Relaxed point defects in La2Sc2O5 (Imma)

Each is one defect in a periodic cell, named by the atoms that it adds and removes. Nearby atoms may have rearranged, and its site needn't be the most stable one. Unless it was free, the lattice is the bulk crystal's, which may come from another functional.

One interstitial F atom (FLa16O40Sc16, net moment 0.5 μB), relaxed in r2SCAN with the lattice free:
73
Lattice="-2.8887 8.1227 2.8531 0.0041 -0.0155 -11.3646 -8.5742 -8.1003 -8.5308" pbc="T T T"
La -8.645 -6.23 -17.214
F -9.892 -3.507 -15.782
O -10.367 -0.194 -15.307
O -8.564 -6.04 -14.777
Sc -8.549 -8.068 -14.279
Sc -8.443 -4.051 -14.292
O -8.099 -2.026 -14.338
Sc -8.556 -0.001 -14.269
La -5.61 -1.94 -14.219
O -8.896 2.06 -14.186
O -6.767 0.145 -13.221
O -10.029 -3.88 -12.932
O -7.173 -4.421 -12.779
O -4.276 -3.995 -12.821
O -3.923 -0.296 -12.485
O -9.614 -0.185 -12.449
O -5.425 2.071 -11.837
La -2.818 -2.158 -11.472
La -8.513 -2.104 -11.472
La -8.777 1.99 -11.504
La -3.002 2.071 -11.459
Sc -5.731 4.049 -11.473
Sc -5.723 -4.081 -11.357
Sc -5.72 0.073 -11.435
La -8.63 -6.021 -11.344
O -5.978 -2.003 -11.241
O -7.407 0.481 -10.259
O -1.649 0.472 -10.24
O -4.365 3.757 -9.921
O -10.32 0.434 -9.688
O -4.606 0.31 -9.644
O -8.785 -1.982 -9.093
O -2.922 -1.998 -8.996
O -8.146 -6.051 -8.675
Sc -8.552 -3.989 -8.618
La -5.582 -2.03 -8.633
Sc -8.583 0.027 -8.574
Sc -2.844 0.039 -8.576
La -5.913 2.038 -8.582
Sc -2.927 4.023 -8.581
O -3.333 6.046 -8.43
O -8.409 2.034 -8.051
O -2.578 2.065 -8.017
O -6.836 -0.38 -7.458
O -1.061 -0.353 -7.496
O -7.083 -3.594 -7.225
O -9.75 -0.474 -6.9
O -3.91 -0.229 -6.793
O -5.576 2.054 -6.047
Sc -5.73 4.094 -5.789
La -2.94 6.004 -5.773
Sc -5.714 -4.004 -5.678
La -2.653 -1.98 -5.664
La -8.281 -1.917 -5.71
Sc -11.431 -0.008 -5.732
Sc -5.69 0.011 -5.729
La -3.024 1.981 -5.692
La -8.616 2.214 -5.637
O -5.764 -1.996 -5.269
O -7.522 0.263 -4.723
O -1.765 0.255 -4.685
O -7.186 4.02 -4.336
O -4.326 4.261 -4.28
O -4.597 0.209 -3.966
O -2.726 -2.019 -3.132
Sc -2.821 0.031 -2.864
La -5.71 2.123 -2.892
Sc -2.849 4.123 -2.835
O -2.922 2.1 -2.663
O -2.927 6.142 -2.45
O -1.017 0.048 -1.845
La -2.72 6.181 -0.027
O -1.442 3.97 1.353
